Relaxed structures from a DFT study of Co on Si's site at the Frank partial of interstitial type in Si (Fd-3m)

They can include metastable forms and reference structures, such as a clean host or a free molecule. Learned potentials proposed many of the starting structures, and made any amorphous part.

The defect in the dipole's cell (CoSi623, net moment 1 μB), relaxed in r2SCAN:
624
Lattice="20.0514 -20.3168 -0.0005 20.2121 20.3168 -0.0013 0 0 15.3992" pbc="T T T"
Si 25.361 -12.402 0.015
Si 25.374 -10.06 0.046
Si 18.659 -9.752 0.018
Si 14.128 -9.155 0.01
Si 20.907 -9.009 0.033
Si 14.143 -6.764 0.043
Si 30.113 4.022 0.028
Si 30.058 6.463 0.009
Si 25.591 6.776 0.033
Si 18.804 9.027 0.033
Si 25.596 9.172 0
Si 21.053 9.774 0.013
Si 14.33 12.406 0.021
Si 16.598 12.997 0.007
Si 27.658 -9.539 0.084
Si 27.651 -7.162 0.089
Si 20.929 -6.658 0.066
Si 29.916 -6.601 0.086
Si 23.206 -5.977 0.077
Si 16.379 -5.891 0.063
Si 29.926 -4.222 0.105
Si 23.248 -3.602 0.107
Si 16.393 -3.511 0.108
Si 25.532 -2.907 0.119
Si 11.803 -2.809 0.118
Si 18.674 -2.733 0.111
Si 21.063 2.752 0.107
Si 27.958 2.79 0.081
Si 23.349 3.526 0.097
Si 16.466 3.605 0.125
Si 23.352 5.908 0.053
Si 16.507 5.982 0.088
Si 9.784 6.556 0.121
Si 18.786 6.674 0.066
Si 12.049 7.137 0.105
Si 12.044 9.518 0.084
Si 14.326 10.06 0.051
Si 25.494 -0.488 0.188
Si 18.728 -0.361 0.171
Si 27.733 0.284 0.246
Si 21.007 0.379 0.161
Si 14.177 2.895 0.156
Si 9.764 4.159 0.17
Si 14.183 0.474 0.269
Si 11.918 -0.294 0.424
Si 8.288 -1.338 1.475
Si 5.999 -1.136 1.606
Co 31.41 -0.257 1.622
Si 5.937 1.125 1.663
Si 22.064 18.352 1.744
Si 19.705 -19.138 1.77
Si 6.384 -4.769 1.843
Si 8.501 -3.633 1.842
Si 35.697 -1.795 1.807
Si 33.537 -0.948 1.79
Si 32.906 1.507 1.76
Si 3.824 1.954 1.752
Si 37.766 1.99 1.759
Si 22.119 16.01 1.841
Si 19.917 19.17 1.771
Si 24.12 -16.065 1.877
Si 17.57 -15.984 1.858
Si 19.764 -15.197 1.869
Si 26.447 -13.258 1.94
Si 13.134 -13.102 1.888
Si 19.763 -12.866 1.905
Si 15.313 -12.18 1.902
Si 21.998 -12.142 1.921
Si 15.303 -9.834 1.933
Si 10.821 -9.568 1.898
Si 17.527 -8.994 1.948
Si 10.863 -7.188 1.891
Si 33.298 -4.731 1.913
Si 35.557 -4.14 1.883
Si 31.523 3.532 1.876
Si 6.366 4.734 1.899
Si 33.42 4.923 1.867
Si 28.879 7.189 1.893
Si 22.205 9.031 1.939
Si 28.911 9.576 1.893
Si 24.435 9.885 1.919
Si 17.699 12.169 1.919
Si 24.435 12.244 1.887
Si 19.934 12.893 1.898
Si 26.619 13.22 1.868
Si 19.921 15.227 1.861
Si 28.744 -10.45 2.015
Si 22.021 -9.805 1.955
Si 24.297 -9.181 1.972
Si 30.996 -7.505 2.012
Si 24.322 -6.816 1.998
Si 17.537 -6.637 1.984
Si 26.604 -6.202 2.013
Si 12.986 -6.024 1.972
Si 19.799 -5.869 1.996
Si 26.654 -3.791 2.031
Si 12.974 -3.589 2.033
Si 19.832 -3.507 2.031
Si 28.94 -3.156 2.022
Si 22.122 -2.782 2.039
Si 15.237 -2.731 2.041
Si 29.125 -0.7 1.965
Si 24.522 2.737 2.018
Si 19.907 3.532 2.029
Si 26.797 3.58 2.003
Si 19.932 5.897 1.993
Si 26.758 6.025 1.955
Si 13.117 6.205 2.034
Si 22.198 6.668 1.973
Si 15.397 6.828 2.01
Si 8.7 7.489 2.031
Si 15.414 9.192 1.977
Si 17.687 9.83 1.954
Si 10.96 10.434 2.012
Si 13.245 13.258 1.95
Si 22.165 -0.406 2.086
Si 24.445 0.339 2.125
Si 17.588 0.425 2.106
Si 17.615 2.802 2.052
Si 10.798 3.153 2.13
Si 13.079 3.798 2.072
Si 15.317 -0.336 2.166
Si 10.873 0.716 2.426
Si 8.816 -0.068 3.338
Si 34.5 1.937 3.498
Si 5.017 -1.927 3.553
Si 36.694 1.212 3.644
Si 7.138 1.594 3.584
Si 20.728 -18.339 3.697
Si 32.329 -1.556 3.716
Si 2.859 -1.158 3.66
Si 36.811 -1.097 3.705
Si 30.765 0.278 3.669
Si 2.817 1.155 3.675
Si 30.131 4.097 3.749
Si 18.892 18.37 3.691
Si 20.835 -15.998 3.789
Si 23.052 -15.265 3.804
Si 16.495 -15.218 3.797
Si 23.084 -12.951 3.843
Si 16.45 -12.893 3.825
Si 18.661 -12.088 3.836
Si 11.968 -10.211 3.829
Si 9.712 -6.537 3.805
Si 5.176 -4.217 3.758
Si 9.727 -4.146 3.79
Si 32.225 -3.865 3.837
Si 7.447 3.877 3.821
Si 34.547 4.24 3.78
Si 30.057 6.51 3.779
Si 32.151 7.745 3.814
Si 25.598 9.171 3.844
Si 27.758 10.24 3.814
Si 21.05 12.116 3.824
Si 27.793 12.608 3.796
Si 23.264 12.921 3.808
Si 16.602 12.992 3.83
Si 23.219 15.243 3.77
Si 16.612 15.318 3.786
Si 18.838 16.027 3.779
Si 25.363 -12.397 3.865
Si 25.378 -10.054 3.896
Si 18.666 -9.746 3.87
Si 27.661 -9.528 3.935
Si 14.132 -9.148 3.86
Si 20.914 -9 3.884
Si 27.653 -7.147 3.94
Si 14.145 -6.758 3.894
Si 20.942 -6.648 3.915
Si 29.91 -6.563 3.941
Si 23.223 -5.961 3.926
Si 16.382 -5.887 3.913
Si 28.035 2.806 3.906
Si 23.357 3.525 3.933
Si 23.355 5.907 3.897
Si 16.507 5.982 3.937
Si 18.787 6.674 3.914
Si 25.594 6.774 3.873
Si 18.804 9.028 3.88
Si 12.043 9.52 3.936
Si 21.054 9.774 3.86
Si 14.326 10.056 3.901
Si 14.333 12.401 3.87
Si 29.922 -4.166 3.96
Si 23.282 -3.582 3.954
Si 16.395 -3.509 3.959
Si 25.578 -2.88 3.962
Si 11.802 -2.809 3.968
Si 18.677 -2.731 3.96
Si 25.711 -0.464 4.002
Si 18.738 -0.36 4.02
Si 28.164 0.275 4.05
Si 21.023 0.379 4.005
Si 21.07 2.752 3.952
Si 14.177 2.895 4.005
Si 16.466 3.606 3.974
Si 9.762 4.159 4.021
Si 9.783 6.556 3.971
Si 12.048 7.138 3.956
Si 14.181 0.474 4.119
Si 11.915 -0.294 4.274
Si 8.282 -1.338 5.327
Si 5.993 -1.138 5.458
Si 33.711 -1.06 5.544
Si 5.932 1.123 5.514
Si 33.812 1.199 5.547
Si 31.569 1.494 5.521
Si 19.686 -19.136 5.607
Si 35.807 -1.93 5.613
Si 3.82 1.954 5.602
Si 37.743 1.998 5.591
Si 22.056 18.355 5.593
Si 19.905 19.168 5.617
Si 24.12 -16.065 5.727
Si 17.578 -15.98 5.717
Si 19.772 -15.198 5.723
Si 13.117 -13.165 5.737
Si 10.819 -9.563 5.749
Si 10.861 -7.185 5.742
Si 6.383 -4.769 5.692
Si 35.619 -4.231 5.731
Si 8.5 -3.632 5.692
Si 6.365 4.734 5.749
Si 33.366 4.835 5.716
Si 28.888 7.18 5.716
Si 28.913 9.572 5.729
Si 24.435 12.243 5.735
Si 19.936 12.891 5.745
Si 26.618 13.22 5.716
Si 19.922 15.223 5.706
Si 22.118 16.012 5.688
Si 26.447 -13.256 5.789
Si 19.768 -12.865 5.757
Si 15.294 -12.201 5.753
Si 22.001 -12.141 5.771
Si 15.294 -9.848 5.782
Si 22.023 -9.804 5.806
Si 24.298 -9.179 5.823
Si 17.521 -9 5.798
Si 17.537 -6.64 5.832
Si 12.985 -6.022 5.822
Si 19.801 -5.869 5.843
Si 33.327 -4.721 5.755
Si 24.535 2.74 5.85
Si 26.807 3.585 5.82
Si 31.247 3.756 5.758
Si 19.934 5.897 5.84
Si 26.763 6.027 5.792
Si 22.199 6.667 5.818
Si 22.206 9.031 5.786
Si 15.416 9.192 5.827
Si 17.687 9.834 5.799
Si 24.437 9.883 5.766
Si 17.698 12.175 5.759
Si 13.249 13.266 5.79
Si 28.746 -10.445 5.864
Si 30.999 -7.492 5.857
Si 24.322 -6.815 5.85
Si 26.601 -6.199 5.869
Si 26.647 -3.789 5.891
Si 12.973 -3.587 5.883
Si 19.84 -3.505 5.877
Si 28.926 -3.154 5.931
Si 22.134 -2.779 5.88
Si 15.237 -2.73 5.89
Si 22.211 -0.403 5.911
Si 24.514 0.342 5.912
Si 17.617 2.801 5.898
Si 19.909 3.532 5.873
Si 13.079 3.797 5.921
Si 13.117 6.204 5.884
Si 15.398 6.827 5.859
Si 8.7 7.492 5.881
Si 10.959 10.443 5.86
Si 15.318 -0.336 6.013
Si 17.589 0.425 5.95
Si 10.798 3.153 5.98
Si 28.91 -0.715 6.182
Si 10.868 0.716 6.277
Si 8.808 -0.067 7.19
Si 30.891 0.092 7.232
Si 5.009 -1.929 7.405
Si 7.126 1.593 7.438
Si 20.712 -18.343 7.547
Si 32.553 -1.565 7.488
Si 2.849 -1.16 7.513
Si 36.812 -1.129 7.546
Si 2.804 1.155 7.524
Si 34.71 1.972 7.516
Si 20.837 -16.001 7.643
Si 16.491 -15.205 7.645
Si 5.177 -4.22 7.609
Si 9.725 -4.145 7.641
Si 36.841 1.184 7.561
Si 34.539 4.262 7.641
Si 27.793 12.605 7.642
Si 23.218 15.242 7.618
Si 18.853 16.018 7.634
Si 18.898 18.361 7.551
Si 23.054 -15.267 7.657
Si 23.086 -12.952 7.693
Si 16.451 -12.885 7.676
Si 25.365 -12.395 7.715
Si 18.662 -12.086 7.686
Si 11.967 -10.216 7.676
Si 25.381 -10.051 7.746
Si 18.664 -9.746 7.72
Si 14.129 -9.15 7.709
Si 20.912 -9.002 7.733
Si 14.144 -6.76 7.743
Si 9.71 -6.535 7.656
Si 32.253 -3.857 7.674
Si 7.447 3.875 7.67
Si 29.977 4.204 7.673
Si 23.357 5.907 7.742
Si 30.002 6.583 7.671
Si 25.595 6.774 7.716
Si 32.141 7.739 7.661
Si 18.805 9.03 7.727
Si 25.598 9.17 7.691
Si 21.056 9.773 7.709
Si 14.326 10.058 7.749
Si 27.76 10.235 7.658
Si 21.051 12.115 7.674
Si 14.334 12.404 7.716
Si 23.265 12.919 7.657
Si 16.612 12.966 7.691
Si 16.638 15.281 7.657
Si 27.665 -9.524 7.785
Si 27.662 -7.141 7.791
Si 20.936 -6.651 7.766
Si 29.926 -6.562 7.799
Si 23.215 -5.966 7.778
Si 16.381 -5.889 7.761
Si 29.944 -4.166 7.829
Si 23.263 -3.59 7.807
Si 16.396 -3.509 7.806
Si 25.551 -2.885 7.822
Si 11.802 -2.809 7.818
Si 18.679 -2.731 7.805
Si 21.036 0.38 7.832
Si 21.072 2.753 7.795
Si 27.929 2.826 7.788
Si 23.36 3.523 7.773
Si 16.468 3.605 7.822
Si 16.509 5.981 7.785
Si 9.783 6.554 7.82
Si 18.788 6.676 7.762
Si 12.047 7.138 7.804
Si 12.043 9.52 7.782
Si 25.559 -0.462 7.91
Si 18.747 -0.359 7.857
Si 14.178 2.894 7.854
Si 9.761 4.158 7.87
Si 27.823 0.302 8.029
Si 14.181 0.474 7.965
Si 11.916 -0.294 8.122
Si 8.275 -1.339 9.177
Si 31.383 1.363 9.224
Si 5.985 -1.138 9.31
Si 33.728 -1.097 9.437
Si 5.914 1.123 9.368
Si 33.667 1.164 9.379
Si 19.736 -19.143 9.496
Si 6.383 -4.777 9.545
Si 8.498 -3.634 9.543
Si 35.832 -1.934 9.483
Si 3.796 1.95 9.462
Si 37.81 1.991 9.504
Si 22.125 16.008 9.542
Si 22.053 18.35 9.452
Si 19.902 19.162 9.483
Si 24.12 -16.07 9.577
Si 17.574 -15.983 9.563
Si 19.768 -15.198 9.572
Si 26.446 -13.259 9.639
Si 13.096 -13.188 9.584
Si 19.766 -12.867 9.607
Si 15.278 -12.215 9.601
Si 21.999 -12.143 9.621
Si 15.284 -9.86 9.631
Si 10.819 -9.564 9.599
Si 17.513 -9.009 9.647
Si 10.861 -7.186 9.591
Si 33.327 -4.723 9.602
Si 35.62 -4.237 9.58
Si 31.21 3.664 9.559
Si 6.365 4.732 9.598
Si 33.323 4.804 9.565
Si 28.851 7.226 9.602
Si 22.208 9.031 9.637
Si 28.897 9.6 9.598
Si 24.439 9.882 9.617
Si 17.704 12.161 9.62
Si 24.435 12.242 9.586
Si 19.939 12.887 9.599
Si 26.623 13.209 9.571
Si 13.251 13.264 9.64
Si 19.93 15.22 9.563
Si 28.746 -10.449 9.712
Si 22.019 -9.808 9.655
Si 24.294 -9.184 9.672
Si 31.004 -7.504 9.709
Si 24.315 -6.821 9.699
Si 17.529 -6.648 9.682
Si 26.594 -6.208 9.718
Si 12.985 -6.023 9.671
Si 19.791 -5.876 9.693
Si 26.631 -3.801 9.74
Si 12.974 -3.588 9.731
Si 19.824 -3.513 9.727
Si 22.112 -2.785 9.733
Si 15.238 -2.73 9.738
Si 24.493 2.747 9.718
Si 17.618 2.802 9.747
Si 19.911 3.533 9.721
Si 26.753 3.604 9.704
Si 19.935 5.9 9.69
Si 26.739 6.044 9.657
Si 13.118 6.203 9.731
Si 22.203 6.667 9.668
Si 15.399 6.826 9.707
Si 8.699 7.488 9.73
Si 15.417 9.19 9.674
Si 17.691 9.824 9.654
Si 10.961 10.434 9.709
Si 28.909 -3.164 9.782
Si 22.143 -0.408 9.778
Si 24.41 0.349 9.806
Si 17.592 0.425 9.792
Si 10.799 3.152 9.829
Si 13.08 3.796 9.77
Si 15.32 -0.336 9.858
Si 28.837 -0.724 10.04
Si 10.873 0.715 10.124
Si 8.814 -0.067 11.033
Si 30.833 0.076 11.078
Si 5.006 -1.929 11.259
Si 7.135 1.593 11.278
Si 34.598 1.95 11.35
Si 20.708 -18.346 11.445
Si 32.514 -1.569 11.358
Si 2.845 -1.161 11.372
Si 36.795 -1.129 11.424
Si 2.801 1.153 11.402
Si 36.757 1.185 11.405
Si 18.885 18.364 11.422
Si 20.837 -16.004 11.491
Si 23.053 -15.269 11.504
Si 16.477 -15.216 11.488
Si 23.083 -12.955 11.543
Si 16.44 -12.895 11.521
Si 18.653 -12.093 11.534
Si 11.965 -10.221 11.525
Si 9.711 -6.537 11.507
Si 5.176 -4.219 11.461
Si 9.727 -4.146 11.49
Si 32.242 -3.866 11.525
Si 7.447 3.876 11.519
Si 29.982 4.169 11.498
Si 34.521 4.247 11.481
Si 30.009 6.559 11.511
Si 32.136 7.733 11.509
Si 27.761 10.232 11.538
Si 21.049 12.115 11.529
Si 27.794 12.602 11.508
Si 23.264 12.919 11.51
Si 16.612 12.967 11.544
Si 23.217 15.242 11.475
Si 16.638 15.282 11.508
Si 18.851 16.019 11.485
Si 25.362 -12.4 11.564
Si 25.377 -10.058 11.595
Si 18.657 -9.753 11.568
Si 27.662 -9.533 11.633
Si 14.126 -9.153 11.559
Si 20.905 -9.009 11.582
Si 27.654 -7.153 11.639
Si 14.142 -6.763 11.593
Si 20.927 -6.659 11.614
Si 29.92 -6.578 11.643
Si 23.205 -5.976 11.627
Si 16.377 -5.891 11.611
Si 27.916 2.816 11.639
Si 23.343 3.531 11.642
Si 23.35 5.912 11.602
Si 16.509 5.982 11.636
Si 18.789 6.676 11.616
Si 25.588 6.782 11.584
Si 18.804 9.03 11.585
Si 25.595 9.175 11.55
Si 12.045 9.513 11.63
Si 21.056 9.773 11.562
Si 14.327 10.053 11.597
Si 14.337 12.397 11.563
Si 29.932 -4.186 11.671
Si 23.245 -3.6 11.656
Si 16.391 -3.512 11.656
Si 25.529 -2.901 11.672
Si 11.803 -2.809 11.667
Si 18.671 -2.733 11.657
Si 18.721 -0.361 11.714
Si 20.995 0.381 11.697
Si 21.059 2.754 11.654
Si 14.179 2.895 11.703
Si 16.469 3.605 11.672
Si 9.762 4.157 11.719
Si 9.783 6.553 11.67
Si 12.049 7.133 11.653
Si 25.512 -0.476 11.759
Si 14.185 0.474 11.814
Si 27.766 0.282 11.874
Si 11.92 -0.294 11.97
Si 8.287 -1.337 13.023
Si 31.302 1.343 13.104
Si 5.998 -1.138 13.155
Si 5.942 1.123 13.215
Si 35.762 -1.921 13.348
Si 33.652 -1.058 13.327
Si 33.596 1.201 13.278
Si 3.832 1.953 13.308
Si 22.042 18.356 13.311
Si 19.885 19.168 13.347
Si 19.644 -19.138 13.364
Si 24.121 -16.065 13.427
Si 17.567 -15.987 13.404
Si 19.763 -15.205 13.416
Si 13.096 -13.192 13.431
Si 15.276 -12.217 13.449
Si 10.819 -9.569 13.449
Si 10.862 -7.189 13.441
Si 6.384 -4.768 13.395
Si 33.33 -4.741 13.44
Si 35.613 -4.229 13.426
Si 8.502 -3.632 13.392
Si 37.684 1.988 13.381
Si 31.216 3.652 13.393
Si 6.366 4.733 13.448
Si 33.331 4.8 13.414
Si 24.434 12.244 13.438
Si 26.618 13.222 13.422
Si 19.919 15.226 13.419
Si 22.115 16.012 13.396
Si 26.447 -13.259 13.489
Si 19.758 -12.874 13.454
Si 21.992 -12.151 13.469
Si 15.284 -9.862 13.48
Si 22.011 -9.817 13.504
Si 24.284 -9.199 13.521
Si 17.512 -9.01 13.496
Si 24.299 -6.839 13.548
Si 17.527 -6.649 13.532
Si 12.984 -6.025 13.521
Si 19.789 -5.878 13.544
Si 19.932 5.897 13.543
Si 26.751 6.035 13.512
Si 22.197 6.668 13.525
Si 28.896 7.156 13.482
Si 22.205 9.032 13.49
Si 15.415 9.193 13.527
Si 28.917 9.555 13.464
Si 17.687 9.835 13.51
Si 24.435 9.885 13.472
Si 17.696 12.178 13.482
Si 19.934 12.893 13.452
Si 13.25 13.251 13.486
Si 28.745 -10.452 13.562
Si 31.003 -7.517 13.553
Si 26.575 -6.237 13.566
Si 26.597 -3.842 13.585
Si 12.973 -3.589 13.582
Si 19.821 -3.515 13.578
Si 28.865 -3.226 13.616
Si 22.108 -2.788 13.585
Si 15.236 -2.731 13.59
Si 22.124 -0.41 13.628
Si 24.501 2.745 13.574
Si 17.613 2.801 13.601
Si 19.904 3.532 13.579
Si 26.772 3.602 13.564
Si 13.081 3.797 13.62
Si 13.118 6.204 13.583
Si 15.399 6.828 13.559
Si 8.7 7.487 13.579
Si 10.961 10.426 13.556
Si 15.315 -0.336 13.714
Si 24.384 0.348 13.655
Si 17.584 0.425 13.653
Si 10.8 3.152 13.679
Si 28.759 -0.807 13.811
Si 10.877 0.715 13.974
Si 8.82 -0.07 14.885
Si 30.698 -0.047 14.894
Si 5.02 -1.927 15.103
Si 7.146 1.594 15.133
Si 32.446 -1.642 15.239
Si 2.863 -1.158 15.212
Si 2.818 1.155 15.227
Si 20.73 -18.341 15.254
Si 20.833 -16 15.339
Si 16.491 -15.217 15.331
Si 5.176 -4.216 15.31
Si 9.727 -4.146 15.34
Si 36.754 -1.099 15.267
Si 36.597 1.208 15.302
Si 34.378 1.948 15.339
Si 34.537 4.256 15.332
Si 27.793 12.607 15.348
Si 23.219 15.243 15.321
Si 18.832 16.031 15.34
Si 18.852 18.378 15.279
Si 23.05 -15.267 15.354
Si 23.081 -12.954 15.392
Si 16.443 -12.894 15.369
Si 18.654 -12.093 15.382
Si 11.965 -10.225 15.373
Si 9.712 -6.537 15.356
Si 32.235 -3.924 15.366
Si 7.449 3.877 15.37
Si 32.142 7.726 15.362
Si 27.758 10.239 15.372
Si 21.05 12.116 15.377
Si 23.264 12.921 15.359
Si 16.608 15.325 15.378
